Relaxed structures: amorphous SiO2/HfO2 with an oxide layer of 75% Y and 25% Yb

Each slab has the added oxide between SiO2 below and HfO2 above. Learned potentials melted, quenched and relaxed it. DFT then relaxed only its middle, for up to 12 steps.

A slab (Hf24O108Si24Y6Yb2), relaxed in r2SCAN:
164
Lattice="10.5 0 0 0 10.5 0 0 0 29" pbc="T T F"
O 4.413 2.258 5.109
O 3.94 5.146 5.159
O 2.058 3.404 5.298
O 4.41 7.723 5.413
O 5.436 10.142 5.5
O 2.868 0.084 5.57
Si 3.628 3.621 5.643
O 1.858 6.798 5.568
O 9.622 7.086 5.617
O 0.536 1.276 5.806
O 7.02 7.79 5.775
Si 4.308 0.776 5.858
Si 3.434 6.524 5.895
O 0.703 9.109 5.987
O 10.113 3.799 6.138
Si 5.616 8.594 6.064
Si 0.883 2.815 6.227
O 7.891 5.193 6.248
Si 0.564 7.515 6.245
Si 1.424 10.497 6.306
Si 8.194 6.815 6.369
Si 8.693 3.921 6.912
O 8.135 2.381 6.96
O 3.928 3.719 7.232
O 4.317 1.161 7.449
O 3.536 6.479 7.505
O 1.507 2.741 7.743
O 5.439 8.671 7.681
O 0.491 7.145 7.841
O 1.609 0.13 7.928
O 8.406 7.182 7.949
O 6.822 0.281 7.977
Si 7.302 1.797 8.244
Si 4.563 2.6 8.186
O 6.127 2.892 8.284
O 8.848 4.271 8.473
Si 1.221 1.483 8.73
Si 6.03 9.64 8.831
O 10.121 1.397 8.919
Si 9.74 7.282 8.888
Si 3.703 6.408 9.13
O 5.099 5.652 9.553
O 3.948 2.771 9.663
O 7.817 1.755 9.789
O 2.322 6.022 9.817
O 9.905 8.615 9.831
O 6.987 8.762 9.783
O 4.851 10.275 9.772
Si 8.988 4.582 10.023
O 9.748 6.054 10.03
O 3.88 7.891 9.957
O 1.777 1.626 10.224
Si 9.348 1.724 10.297
O 7.483 4.635 10.525
O 9.69 3.275 10.769
Si 2.929 2.56 10.898
Si 6.059 5.326 10.851
Si 4.289 9.2 10.86
Yb 1.862 7.519 11.249
O 9.585 0.455 11.294
Si 6.871 8.278 11.339
Si 9.672 9.299 11.362
O 6.598 6.72 11.516
O 2.294 3.892 11.567
O 2.957 9.4 11.718
O 5.335 4.377 11.893
O 5.515 8.965 11.903
O 8.255 8.769 11.995
O 3.57 1.721 12.11
O 0.387 8.764 12.235
O 2.311 6.29 12.855
Si 2.301 4.684 12.988
Y 5.183 2.792 13.259
Y 2.881 0.197 13.584
O 5.064 0.433 13.803
O 1.012 4.259 13.948
O 3.49 4.076 13.988
O 6.414 2.853 14.959
O 6.124 8.414 14.955
Si 5.336 9.849 14.989
O 2.346 1.67 15.084
O 3.731 9.325 15.236
Hf 2.04 3.541 15.448
O 9.609 8.592 15.785
Y 0.684 7.124 15.882
Y 4.434 7.122 15.978
Yb 7.843 7.372 16.028
O 2.632 5.647 16.111
O 9.534 5.825 16.11
O 6.084 0.206 16.156
O 6.16 5.969 16.261
Hf 6.26 2.278 16.708
O 1.183 3.687 17.316
O 4.787 3.588 17.476
O 1.209 8.637 17.486
Y 9.71 9.965 17.533
O 7.666 3.666 17.6
O 4.636 8.778 17.745
O 7.673 8.81 17.715
O 0.887 0.913 17.808
O 7.726 1.082 17.829
O 4.656 1.082 17.927
Y 2.763 10.21 17.898
Hf 9.574 5.068 18.01
O 0.838 6.17 18.026
O 7.932 6.26 18.046
Hf 6.161 5.079 18.138
O 4.321 6.18 18.07
Hf 2.578 5.074 18.173
Hf 6.185 10.114 18.28
O 9.748 3.458 19.213
Hf 0.918 2.174 19.308
Hf 7.997 2.331 19.433
O 2.724 3.496 19.393
Hf 0.976 7.687 19.431
O 9.724 8.714 19.366
Hf 4.446 2.387 19.456
Hf 4.429 7.656 19.502
Hf 7.967 7.662 19.502
O 6.184 3.48 19.619
O 2.712 8.757 19.607
O 2.693 1.026 19.831
O 6.183 8.759 19.802
O 6.227 0.94 19.914
O 9.653 1.061 19.887
O 2.604 6.234 19.889
O 6.159 6.238 19.867
O 9.631 6.198 19.873
O 0.922 2.146 21.529
O 4.423 2.144 21.526
O 7.924 2.144 21.526
O 0.922 7.397 21.536
O 4.422 7.395 21.531
O 7.927 7.394 21.534
O 0.924 4.871 21.729
O 4.423 4.87 21.727
O 7.926 4.869 21.726
O 0.925 10.119 21.726
O 4.425 10.118 21.723
O 7.928 10.117 21.726
Hf 2.675 0.733 22.011
Hf 6.177 0.732 22.011
Hf 9.676 0.733 22.013
Hf 2.674 5.985 22.019
Hf 6.176 5.983 22.017
Hf 9.675 5.985 22.02
Hf 0.924 3.397 23.114
Hf 4.424 3.395 23.112
Hf 7.925 3.395 23.113
Hf 0.925 8.65 23.119
Hf 4.425 8.648 23.115
Hf 7.927 8.647 23.117
O 2.677 2.103 23.482
O 6.175 2.103 23.48
O 9.672 2.101 23.485
O 2.673 4.543 23.542
O 6.175 4.543 23.54
O 9.675 4.542 23.542
O 2.68 7.354 23.491
O 6.172 7.355 23.486
O 9.673 7.352 23.494
O 2.674 9.796 23.539
O 6.176 9.795 23.538
O 9.677 9.794 23.542

A slab (Hf24O108Si24Y6Yb2), relaxed in r2SCAN:
164
Lattice="10.5 0 0 0 10.5 0 0 0 29" pbc="T T F"
O 0.461 9.756 5.156
O 0.655 1.933 5.261
O 9.621 7.134 5.351
O 3.019 0.403 5.589
O 9.746 4.379 5.655
Si 1.363 0.512 5.765
Si 9.87 8.713 5.849
O 8.379 9.39 5.839
Si 10.28 2.947 6.246
Si 9.252 5.818 6.299
O 5.738 10.232 6.268
Si 4.124 10.233 6.646
O 7.651 5.815 6.704
O 3.642 8.702 6.707
O 8.962 2.128 6.784
O 4.944 6.432 6.782
Si 7.14 9.61 6.896
O 2.16 6.698 7.245
O 0.056 8.493 7.302
O 1.25 0.537 7.382
Si 3.674 7.267 7.417
Si 6.43 6.566 7.497
O 0.745 3.134 7.561
O 6.796 8.162 7.56
O 10.139 5.967 7.655
Si 0.728 7.141 7.898
O 7.773 0.113 8.01
O 4.055 0.388 8.139
Si 8.644 1.46 8.236
Si 0.999 1.764 8.418
O 10.067 1.239 9.017
O 6.143 5.999 9.018
O 3.961 7.389 9.012
O 7.84 2.316 9.373
O 0.835 7.131 9.506
O 1.952 2.301 9.558
Si 4.675 0.455 9.655
O 6.253 0.155 10.012
Si 5.181 6.919 9.983
O 4.265 1.826 10.391
O 8.844 6.049 10.35
Si 10.135 7.083 10.597
O 6.217 8.025 10.581
O 4.224 9.723 10.703
Si 2.743 2.007 10.917
O 9.707 8.572 10.865
Si 8.243 2.448 10.957
O 9.537 3.511 10.965
Si 5.826 9.494 11.113
O 4.332 6.431 11.275
O 2.117 0.595 11.404
Si 9.325 4.998 11.512
O 7.037 3.288 11.707
O 8.59 1.174 11.859
O 0.124 6.015 11.863
O 2.738 3.212 11.977
O 2.356 8.266 11.996
Si 3.399 7.079 12.433
Si 2.123 9.846 12.445
Y 8.997 9.653 12.476
O 6.285 9.729 12.629
O 8.598 4.832 12.999
O 2.62 5.754 13.008
Si 7.112 4.023 13.158
O 0.644 9.988 13.169
Si 2.524 4.142 13.278
O 5.952 5.071 13.435
O 8.754 7.563 13.475
O 4.288 7.629 13.678
O 3.157 10.21 13.659
O 1.059 3.976 13.913
Y 10.459 6.154 14.194
O 7.114 2.961 14.406
O 3.546 3.772 14.513
Y 5.14 9.537 14.536
O 8.411 9.682 14.792
Si 8.197 8.042 14.932
Yb 5.156 6.117 14.979
O 1.203 7.94 14.976
Yb 1.439 10.28 15.171
Y 8.238 1.305 15.292
O 6.591 7.785 15.265
Y 5.041 2.868 15.849
O 6.186 0.764 15.887
O 10.364 1.206 15.942
O 9.244 7.184 15.873
O 2.892 1.317 15.988
Y 1.489 3.219 15.952
O 0.142 5.031 16.143
O 3.147 6.336 16.102
Si 2.272 7.696 16.139
O 3.109 9.094 16.232
O 6.027 4.847 16.491
O 3.525 3.912 17.516
O 8.152 2.025 17.628
Hf 9.934 6.154 17.611
O 1.449 7.394 17.599
O 4.963 9.722 17.749
O 1.21 10.072 17.663
Hf 3.246 0.346 17.756
O 8.386 10.049 17.776
O 4.861 1.769 17.854
O 1.146 2.195 17.892
Hf 10.107 0.798 18.044
O 8.1 7.259 17.952
Hf 6.547 0.473 18.059
Hf 6.662 5.859 18.129
O 4.807 6.803 18.06
Hf 2.941 5.779 18.229
O 8.609 4.797 18.336
O 1.005 5.015 18.574
Hf 4.59 3.148 19.332
Hf 8.081 3.138 19.312
O 6.294 4.275 19.309
Hf 4.836 8.387 19.349
Hf 1.266 8.634 19.343
Hf 8.366 8.62 19.355
O 3.07 9.592 19.41
Hf 1.458 3.3 19.458
O 10.11 7.236 19.622
O 6.575 9.583 19.576
O 10.108 9.837 19.595
O 9.946 2.176 19.735
O 3.001 1.836 19.754
O 6.551 1.784 19.772
O 2.929 7.138 19.809
O 3.16 4.473 19.856
O 6.509 7.072 19.885
O 1.266 8.267 21.449
O 8.267 8.267 21.45
O 1.264 3.014 21.455
O 4.761 3.016 21.452
O 8.263 3.017 21.453
O 4.764 8.266 21.45
O 1.263 0.488 21.649
O 4.763 0.489 21.645
O 8.265 0.491 21.647
O 1.261 5.739 21.649
O 4.764 5.739 21.648
O 8.262 5.739 21.647
Hf 3.013 1.603 21.937
Hf 6.514 1.603 21.934
Hf 10.015 1.604 21.938
Hf 3.013 6.853 21.933
Hf 6.513 6.854 21.934
Hf 10.011 6.853 21.935
Hf 1.262 4.267 23.039
Hf 4.763 4.266 23.037
Hf 8.261 4.267 23.037
Hf 1.263 9.514 23.036
Hf 4.763 9.517 23.035
Hf 8.264 9.518 23.035
O 3.013 2.971 23.41
O 6.513 2.97 23.407
O 10.014 2.972 23.41
O 3.013 8.221 23.404
O 6.515 8.223 23.405
O 10.014 8.222 23.406
O 3.014 0.162 23.462
O 6.513 0.163 23.459
O 10.013 0.164 23.464
O 3.013 5.412 23.46
O 6.513 5.413 23.462
O 10.009 5.412 23.463

A slab (Hf24O108Si24Y6Yb2), relaxed in r2SCAN:
164
Lattice="10.5 0 0 0 10.5 0 0 0 29" pbc="T T F"
O 3.448 8.718 5.269
O 0.634 7.739 5.424
O 6.03 9.548 5.399
O 8.596 8.468 5.758
O 4.009 0.845 5.866
O 7.993 0.663 6.031
Si 2.166 7.961 5.995
Si 4.506 9.771 5.981
O 9.42 3.087 6.149
O 9.349 5.873 6.241
O 2.666 6.396 6.221
Si 7.485 9.611 6.172
O 3.148 3.468 6.333
Si 9.773 7.464 6.314
O 10.472 0.589 6.415
Si 9.185 1.55 6.709
Si 3.411 1.947 6.928
Si 2.521 4.906 6.929
Si 9.834 4.478 6.954
O 0.948 4.583 7.103
O 1.863 9.152 7.11
Si 1.078 0.036 7.471
O 2.069 1.305 7.587
O 4.611 9.432 7.578
O 7.209 9.273 7.735
O 10.144 7.732 7.89
O 4.399 2.02 8.226
O 8.902 1.745 8.309
O 3.348 5.159 8.287
O 9.188 4.302 8.443
Si 5.838 8.989 8.533
O 0.243 10.16 8.811
O 5.655 7.423 8.921
Si 10.351 8.63 9.226
Si 8.857 2.93 9.376
O 6.006 10.3 9.554
Si 3.886 2.115 9.803
Si 3.173 5.068 9.872
O 7.519 2.32 10.122
O 3.16 3.502 10.145
O 0.997 7.945 10.096
O 9.091 8.75 10.25
Si 6.456 1.109 10.461
O 1.821 5.597 10.516
Si 5.642 6.865 10.499
O 2.905 1.07 10.593
O 9.939 2.931 10.579
O 4.369 5.87 10.613
O 5.209 2.082 10.675
O 6.775 5.914 11.172
Si 1.474 6.996 11.319
O 5.625 8.264 11.355
O 9.303 0.511 11.468
Si 9.304 9.427 11.732
O 6.654 0.328 11.871
Si 9.934 1.917 11.903
O 2.777 7.678 11.936
Si 2.596 1.438 12.175
O 1.01 1.847 12.3
Si 6.43 9.295 12.342
O 0.441 6.407 12.421
O 7.982 8.804 12.569
Si 6.925 5.396 12.749
O 10.472 8.972 12.694
O 3.308 2.722 12.939
O 9.231 2.675 13.116
O 8.472 5.612 13.096
O 2.945 0.231 13.177
O 6.177 4.032 13.238
Y 10.445 4.437 13.321
O 6.002 6.514 13.641
Y 3.436 8.641 13.619
Y 3.995 4.724 13.731
O 5.589 9.325 13.704
Yb 9.546 7.433 13.873
O 2.999 6.635 14.532
O 1.837 4.181 14.758
O 10.218 5.734 15.016
Y 2.855 1.907 15.077
Si 6.52 6.694 15.245
O 7.831 7.706 15.309
O 1.418 0.293 15.438
Yb 6.571 3.141 15.502
O 4.445 3.768 15.629
O 0.648 8.092 15.597
O 7.73 1.079 15.729
O 6.81 5.187 15.691
Hf 1.567 5.94 15.711
Y 6.422 9.775 15.717
O 4.575 0.699 15.86
O 5.345 7.62 15.957
Si 1.254 9.47 16.276
O 2.608 9.069 17.147
Hf 8.963 0.985 17.302
O 2.946 5.967 17.338
O 2.904 2.408 17.438
O 8.048 2.937 17.377
O 8.016 9.568 17.383
O 0.166 9.798 17.501
O 5.53 2.546 17.622
O 0.406 5.774 17.568
Y 9.337 7.73 17.576
O 0.023 2.446 17.652
O 8.276 5.872 17.729
Hf 4.184 4.201 17.8
O 5.335 9.523 17.762
Hf 4.311 0.869 17.865
O 5.365 5.905 17.902
Hf 4.292 7.639 17.858
Hf 9.428 4.281 18.094
O 2.75 0.563 19.117
O 7.989 0.89 19.056
Hf 1.494 2.344 19.066
Hf 6.847 2.61 19.2
O 2.711 4.194 19.195
Hf 1.663 5.983 19.154
Hf 6.903 6.026 19.206
Hf 1.478 9.458 19.194
Hf 6.872 9.517 19.157
O 2.795 7.706 19.283
O 7.935 7.823 19.302
O 0.258 7.737 19.499
O 5.509 0.814 19.597
O 5.432 4.138 19.602
O 0.25 4.206 19.633
O 8.039 4.232 19.589
O 5.474 7.774 19.582
O 0.326 0.693 19.683
O 1.395 2.485 21.259
O 6.645 2.474 21.259
O 1.397 5.973 21.253
O 6.646 5.977 21.256
O 1.397 9.476 21.258
O 6.647 9.47 21.259
O 9.368 2.479 21.45
O 4.121 5.974 21.449
O 9.371 5.976 21.446
O 4.121 9.473 21.45
O 4.12 2.474 21.452
O 9.373 9.479 21.452
Hf 5.236 0.723 21.743
Hf 10.485 0.73 21.742
Hf 5.236 4.225 21.742
Hf 10.488 4.228 21.74
Hf 5.239 7.723 21.742
Hf 10.488 7.725 21.737
Hf 2.651 2.475 22.841
Hf 7.902 2.476 22.843
Hf 2.652 5.973 22.838
Hf 7.905 5.974 22.84
Hf 2.653 9.473 22.84
Hf 7.903 9.474 22.841
O 1.359 0.731 23.212
O 6.608 0.725 23.212
O 1.36 4.231 23.215
O 6.611 4.228 23.212
O 1.361 7.725 23.209
O 6.612 7.726 23.216
O 3.799 0.722 23.265
O 9.049 0.727 23.268
O 3.801 4.224 23.266
O 9.052 4.226 23.265
O 3.801 7.723 23.266
O 9.053 7.724 23.262

A slab (Hf24O108Si24Y6Yb2), relaxed in r2SCAN:
164
Lattice="10.5 0 0 0 10.5 0 0 0 29" pbc="T T F"
O 6.463 9.793 5.2
O 0.962 0.732 5.254
O 8.982 10.395 5.261
O 8.366 7.775 5.438
O 3.79 0.089 5.482
O 9.45 2.54 5.502
O 7.145 3.904 5.581
O 9.337 5.275 5.811
Si 7.912 9.303 5.779
Si 9.97 1.032 5.861
O 4.889 5.607 5.884
O 4.597 8.189 5.928
Si 5.062 9.721 6.038
Si 2.286 0.317 6.118
O 4.737 3.018 6.124
Si 8.681 3.822 6.149
Si 5.747 4.28 6.316
Si 9.066 6.73 6.493
Si 4.341 6.861 6.789
O 0.046 7.358 6.823
O 1.889 9.407 6.829
O 2.49 1.681 6.991
O 2.732 6.909 7.134
Si 3.699 2.698 7.314
Si 1.471 7.931 7.387
O 7.829 9.237 7.413
O 9.979 0.842 7.477
O 5.452 10.163 7.577
O 8.748 3.639 7.769
O 8.011 6.479 7.752
O 3.157 4.156 7.854
O 6.177 4.528 7.867
O 5.326 6.929 8.099
O 4.516 2.015 8.533
O 0.675 4.201 8.493
Si 6.609 5.971 8.473
Si 6.807 9.943 8.467
O 7.665 0.758 8.93
Si 9.299 0.858 8.936
O 1.18 8.14 8.973
Si 9.715 3.813 9.073
Si 2.141 4.294 9.122
O 9.723 2.246 9.694
O 9.957 10.1 9.685
O 6.547 8.996 9.752
Si 4.112 2.559 10.013
O 2.516 2.949 9.988
Si 0.82 9.287 10.044
O 2.362 5.526 10.117
O 6.744 5.716 10.071
O 2.078 10.348 10.09
O 9.47 4.686 10.377
O 5.002 3.793 10.47
O 4.325 9.365 11.057
O 4.072 1.402 11.167
Si 6.274 4.551 11.168
Si 5.905 9.109 11.245
Si 3.206 10.477 11.241
O 0.563 8.739 11.526
O 7.307 3.458 11.642
Si 2.498 5.638 11.761
Y 9.367 3.108 11.984
O 3.599 6.818 12.004
O 6.653 10.331 11.984
O 6.039 7.819 12.192
O 1.083 5.989 12.415
O 9.074 0.944 12.49
O 3.048 4.314 12.486
O 5.787 5.331 12.524
Y 9.862 7.099 12.557
O 2.491 0.135 12.677
Si 4.998 6.719 12.837
O 8.839 9.024 13.022
Si 7.94 10.373 12.974
O 0.788 2.299 13.124
Y 2.903 2.379 13.136
Yb 0.366 10.331 13.162
O 9.48 4.119 13.904
O 0.655 8.309 14.201
O 4.626 6.938 14.387
O 7.456 0.264 14.465
O 9.133 6.722 14.835
Hf 0.275 3.014 15.039
O 2.471 2.346 15.294
Y 2.787 7.529 15.327
O 0.309 0.794 15.356
Si 10.108 7.875 15.391
O 3.104 9.589 15.495
Yb 8.361 4.753 15.653
O 8.907 2.567 15.845
Hf 8.59 0.627 16.055
O 9.426 9.176 16.087
O 0.462 4.611 16.229
Hf 2.225 0.596 16.257
O 0.705 7.386 16.539
O 6.382 4.484 16.652
O 6.838 0.546 17.201
Y 5.519 2.456 17.416
O 3.761 7.226 17.462
O 3.916 0.801 17.556
O 8.949 4.615 17.672
O 6.389 7.475 17.735
O 4.104 4.072 17.808
Y 5.322 9.348 17.764
O 9.347 0.424 17.94
Hf 5.388 5.732 17.924
Hf 0.047 5.848 17.947
O 9.1 7.392 17.933
O 1.528 10.265 17.979
Hf 10.322 9.097 18.099
O 1.762 2.313 18.925
O 1.745 5.427 18.906
O 6.894 2.448 19.04
O 1.016 7.813 19.05
Hf 2.835 0.708 19.339
Hf 7.969 0.668 19.324
Hf 2.891 3.862 19.346
Hf 2.851 7.326 19.311
Hf 7.74 7.527 19.337
Hf 8.215 3.989 19.387
O 6.825 5.586 19.356
O 6.794 9.413 19.384
O 3.825 9.212 19.599
O 4.164 5.774 19.793
O 9.296 9.233 19.828
O 4.162 2.187 19.85
O 9.256 2.271 19.892
O 9.492 5.659 19.855
O 8.171 0.491 21.443
O 8.171 3.987 21.443
O 8.173 7.485 21.44
O 2.918 0.485 21.457
O 2.918 3.974 21.464
O 2.921 7.473 21.456
O 5.441 0.487 21.641
O 5.443 3.985 21.646
O 0.199 7.487 21.648
O 5.445 7.483 21.637
O 0.196 0.487 21.652
O 0.196 3.985 21.656
Hf 4.324 2.235 21.943
Hf 9.58 2.237 21.935
Hf 4.326 5.733 21.942
Hf 9.582 5.737 21.931
Hf 4.328 9.233 21.934
Hf 9.583 9.237 21.932
Hf 1.663 0.483 23.044
Hf 6.912 0.487 23.026
Hf 1.661 3.982 23.048
Hf 6.915 3.987 23.028
Hf 1.663 7.482 23.041
Hf 6.914 7.486 23.023
O 2.954 2.227 23.421
O 8.202 2.24 23.4
O 2.954 5.731 23.416
O 8.203 5.741 23.395
O 2.955 9.228 23.405
O 8.202 9.237 23.393
O 0.511 2.234 23.472
O 5.763 2.237 23.462
O 0.511 5.737 23.468
O 5.763 5.74 23.462
O 0.512 9.235 23.469
O 5.763 9.237 23.456

A slab (Hf24O108Si24Y6Yb2), relaxed in r2SCAN:
164
Lattice="10.5 0 0 0 10.5 0 0 0 29" pbc="T T F"
O 3.967 4.629 5.031
O 3.258 1.998 5.266
O 1.226 3.705 5.322
O 4.621 7.228 5.364
Si 2.859 3.557 5.626
O 6.643 5.344 5.694
Si 5.016 5.669 5.778
O 6.356 9.007 6.028
O 9.648 1.973 6.094
O 9.304 4.615 6.074
O 8.404 7.239 6.132
O 3.869 9.921 6.083
Si 10.417 3.417 6.305
Si 4.815 8.59 6.298
O 8.76 9.915 6.255
Si 3.644 0.997 6.513
Si 8.084 5.656 6.459
Si 7.81 8.662 6.66
Si 8.967 0.831 7.043
O 5.014 1.647 7.102
O 2.965 3.715 7.237
O 4.716 5.544 7.356
O 7.546 1.38 7.601
O 2.458 1.23 7.655
O 0.539 3.223 7.823
O 4.599 8.04 7.827
O 2.336 6.853 8.011
O 8.011 5.58 8.087
Si 6.07 1.26 8.249
Si 2.073 2.758 8.19
O 9.85 0.458 8.338
Si 3.93 6.607 8.254
O 7.625 8.585 8.293
O 5.637 10.237 8.617
O 10.43 6.488 8.811
O 0.984 8.976 8.903
Si 1.22 7.387 9.061
Si 9.106 5.685 9.263
O 6.165 2.343 9.443
Si 6.783 9.423 9.482
Si 0.06 10.144 9.59
O 2.332 2.909 9.761
O 9.641 4.264 9.803
O 4.206 6.265 9.847
O 7.387 0.232 10.322
O 1.015 0.691 10.385
O 8.237 6.317 10.451
O 1.787 6.98 10.523
Si 7.034 1.781 10.748
O 6.208 8.472 10.673
O 9.619 9.35 10.695
Si 1.703 2.03 11.02
O 8.472 2.414 11.103
Si 3.257 6.823 11.123
Si 9.592 3.567 11.257
Yb 5.172 4.465 11.647
O 0.5 2.917 11.676
O 3.769 8.292 11.652
O 6.026 2.44 11.827
O 2.879 1.782 12.048
Si 8.231 6.044 12.05
Si 5.287 8.916 11.965
O 5.158 10.487 12.08
O 3.503 5.71 12.23
Si 9.747 8.772 12.268
O 9.217 4.727 12.361
O 6.78 5.47 12.488
O 0.778 8.419 12.496
O 8.785 7.458 12.605
Hf 4.622 1.593 13.197
O 9.3 9.901 13.344
O 5.712 8.318 13.415
O 4.524 3.684 13.463
Y 2.311 9.151 13.667
O 3.528 0.387 14.379
O 6.185 1.836 14.473
O 1.199 4.948 14.562
Y 3.22 5.172 14.599
O 3.409 7.505 14.566
O 9.879 1.554 14.734
Si 5.041 7.633 14.771
Si 9.798 10.455 14.826
Y 6.363 4.056 14.952
O 5.55 6.138 14.963
O 0.854 9.925 15.14
Y 10.342 3.542 15.263
Y 6.373 0.269 15.935
O 8.627 9.936 15.891
O 5.278 8.661 16.024
Y 2.542 0.867 16.28
O 4.679 3.948 16.258
O 8.269 3.874 16.261
O 1.572 2.901 16.462
O 4.663 1.237 16.754
Yb 8.592 8.885 17.828
O 6.818 1.838 17.877
Hf 4.84 2.906 17.919
O 3.07 9.768 17.861
O 6.583 9.79 17.947
O 0.048 10.124 17.942
O 6.684 7.235 18.002
O 3.124 7.282 18.043
O 10.286 7.487 18.02
Hf 5.008 8.412 18.141
O 10.081 2.468 18.208
Hf 8.185 3.296 18.193
O 2.971 1.844 18.302
Hf 1.54 3.242 18.433
Hf 1.43 8.719 18.459
O 6.324 4.254 18.701
O 3.453 4.253 18.787
O 1.119 5.059 19.137
O 8.684 4.989 19.157
Hf 3.032 6.007 19.541
Hf 6.822 6.019 19.522
Hf 6.705 0.59 19.557
Hf 10.163 0.826 19.558
Hf 10.102 6.293 19.599
O 8.515 10.112 19.588
Hf 3.309 0.461 19.681
O 4.927 9.744 19.744
O 4.918 6.939 19.914
O 4.97 1.865 19.979
O 8.315 2.077 20.045
O 1.487 10.029 19.966
O 1.303 2.12 20.123
O 8.384 7.325 20.098
O 1.436 7.367 20.084
O 10.155 0.85 21.698
O 3.16 0.85 21.703
O 6.657 0.852 21.701
O 3.16 6.1 21.701
O 6.653 6.101 21.703
O 10.158 6.099 21.698
O 3.161 3.377 21.894
O 6.654 3.378 21.895
O 10.159 3.375 21.893
O 3.16 8.627 21.894
O 6.656 8.629 21.893
O 10.158 8.627 21.893
Hf 1.41 2.261 22.181
Hf 4.907 2.26 22.185
Hf 8.407 2.261 22.183
Hf 1.408 7.513 22.18
Hf 4.908 7.51 22.184
Hf 8.407 7.513 22.182
Hf 3.16 4.847 23.285
Hf 6.657 4.846 23.287
Hf 10.159 4.847 23.282
Hf 3.16 10.096 23.285
Hf 6.659 10.098 23.285
Hf 10.159 10.1 23.282
O 1.404 0.893 23.655
O 4.912 0.891 23.661
O 8.41 0.891 23.657
O 1.411 3.699 23.708
O 4.906 3.697 23.716
O 8.408 3.697 23.709
O 1.405 6.141 23.651
O 4.908 6.14 23.659
O 8.41 6.138 23.652
O 4.909 8.948 23.712
O 8.407 8.949 23.708
O 1.411 8.951 23.706

A slab (Hf24O108Si24Y6Yb2), relaxed in r2SCAN:
164
Lattice="10.5 0 0 0 10.5 0 0 0 29" pbc="T T F"
O 2.502 4.258 5.005
O 5.231 5.897 5.227
O 10.445 3.09 5.423
Si 3.899 4.96 5.655
O 7.493 2.953 5.849
O 7.966 6.501 5.884
Si 1.437 3.488 6.018
O 4.702 3.563 5.982
Si 9.06 3.06 6.364
Si 6.396 6.218 6.371
O 0.376 6.528 6.397
O 3.147 6.063 6.627
O 2.119 2.193 6.682
Si 6.14 3.351 6.731
Si 9.309 6.097 6.767
O 9.16 4.525 7.008
O 5.918 7.503 7.227
O 6.425 4.864 7.308
Si 1.668 5.991 7.317
O 9.197 1.808 7.397
O 1.319 4.409 7.378
O 5.834 2.175 7.801
O 3.481 0.656 8.047
O 5.696 10.062 7.965
Si 2.323 1.757 8.235
O 9.209 6.753 8.215
Si 6.169 8.598 8.386
Si 5.029 0.92 8.465
O 7.749 8.847 8.578
O 0.892 1.212 8.756
O 1.892 6.64 8.797
Si 9.854 1.72 8.88
Si 8.775 7.827 9.296
O 2.999 2.721 9.365
O 9.067 0.6 9.733
O 9.862 3.056 9.833
O 5.517 8.073 9.772
O 10.053 8.661 9.856
O 5.003 1.07 10.076
Si 1.749 6.056 10.324
O 3.063 5.095 10.438
O 7.915 7.132 10.494
Si 3.913 2.15 10.617
O 0.348 5.309 10.665
Si 9.809 10.045 10.692
O 5.767 5.672 10.766
Si 6.335 7.187 10.851
O 4.874 3.347 11.138
Si 9.953 4 11.201
O 0.636 0.212 11.306
Si 4.409 4.91 11.252
O 2.091 7.18 11.425
O 2.924 1.536 11.711
O 8.49 4.233 11.838
O 8.751 9.652 11.87
Si 1.906 0.436 12.314
O 6.096 7.81 12.321
O 0.435 3.368 12.428
O 2.707 9.519 12.381
Si 1.948 8.134 12.721
O 4.32 5.135 12.832
O 0.347 8.401 12.865
Y 6.65 4.111 13.089
Si 9.328 8.84 13.157
O 8.433 7.552 13.559
O 5.235 2.111 13.75
O 1.459 0.838 13.785
Si 6.774 7.521 13.777
Si 0.807 3.699 13.988
O 0.41 5.303 14.143
O 2.522 7.581 14.133
O 6.486 6.033 14.277
O 2.398 3.526 14.427
O 9.174 9.902 14.369
O 7.609 2.839 14.535
Y 6.825 0.73 14.622
Y 3.491 5.626 14.733
O 6.6 8.828 14.768
O 10.458 2.865 15.11
Hf 4.078 2.438 15.238
Yb 0.075 0.701 15.346
Si 0.074 6.139 15.511
O 10.497 7.752 15.607
O 4.821 4.108 15.775
O 5.213 0.937 16.092
O 9.234 5.561 16.244
Y 8.417 8.575 16.165
O 8.502 0.832 16.288
Y 8.591 3.301 16.293
O 1.55 5.917 16.278
O 4.144 6.987 16.292
Yb 2.362 8.169 16.289
O 1.578 10.224 16.471
Y 5.303 5.748 17.581
O 7.368 7.202 17.717
O 3.405 1.887 17.758
O 7.249 4.484 17.885
O 9.713 9.414 17.878
O 0.012 1.494 18.038
O 7.008 1.923 18.003
O 3.619 9.778 18.029
O 6.911 9.814 17.978
Hf 5.245 0.661 18.108
O 10.384 4.282 18.109
O 3.356 4.628 18.086
Hf 1.92 0.595 18.276
Hf 1.597 5.563 18.291
Hf 8.594 0.638 18.35
Hf 8.757 5.832 18.445
O 0.014 6.863 18.529
O 2.439 7.376 18.495
O 5.187 7.322 19.293
Hf 3.531 3.24 19.521
Hf 6.915 3.27 19.549
Hf 6.877 8.411 19.474
O 5.156 2.02 19.622
Hf 0.016 2.996 19.623
Hf 3.621 8.522 19.574
Hf 10.202 8.517 19.574
O 1.824 2.043 19.776
O 8.703 2.082 19.804
O 1.586 9.674 19.843
O 8.551 7.319 19.913
O 5.247 4.521 19.978
O 5.258 9.827 20.008
O 1.652 4.587 20.069
O 8.631 4.599 20.058
O 8.627 9.858 20.053
O 3.418 3.426 21.653
O 6.92 3.428 21.651
O 10.421 3.426 21.652
O 3.419 8.676 21.655
O 6.923 8.677 21.654
O 10.421 8.676 21.654
O 3.424 0.702 21.849
O 6.924 0.703 21.846
O 10.424 0.702 21.848
O 3.425 5.952 21.848
O 6.925 5.955 21.846
O 10.426 5.953 21.849
Hf 1.674 4.838 22.138
Hf 5.175 4.839 22.136
Hf 8.675 4.84 22.136
Hf 1.673 10.088 22.14
Hf 5.174 10.09 22.137
Hf 8.674 10.089 22.139
Hf 3.425 2.175 23.237
Hf 6.925 2.176 23.235
Hf 10.425 2.175 23.236
Hf 3.426 7.423 23.239
Hf 6.926 7.424 23.238
Hf 10.426 7.424 23.239
O 1.671 3.468 23.611
O 5.172 3.469 23.607
O 8.672 3.469 23.608
O 1.671 8.718 23.614
O 5.172 8.719 23.61
O 8.674 8.719 23.612
O 1.675 1.027 23.663
O 5.176 1.028 23.661
O 8.674 1.027 23.662
O 1.677 6.276 23.663
O 5.177 6.277 23.662
O 8.676 6.278 23.662
